Relaxed surfaces of Al2AsS (P-3m1)

Miller indices refer to the conventional cell with roughly a = 3.8 Å, c = 15.0 Å. A slab's termination, or an adsorbate's site, needn't be the most stable one. Unless it was free, the lattice is the bulk crystal's, which may come from another functional.

A (0001) slab (4 Al, 2 As and 2 S atoms), relaxed in r2SCAN:
8
Lattice="3.824 0 0 -1.912 3.3116 0 0 0 25.0123" pbc="T T F"
S 0 2.208 6.961
Al 1.912 1.104 7.849
As 1.912 1.104 10.22
Al 0 0 11.21
Al 0 0 13.803
As 0 2.208 14.792
Al 0 2.208 17.163
S 1.912 1.104 18.052
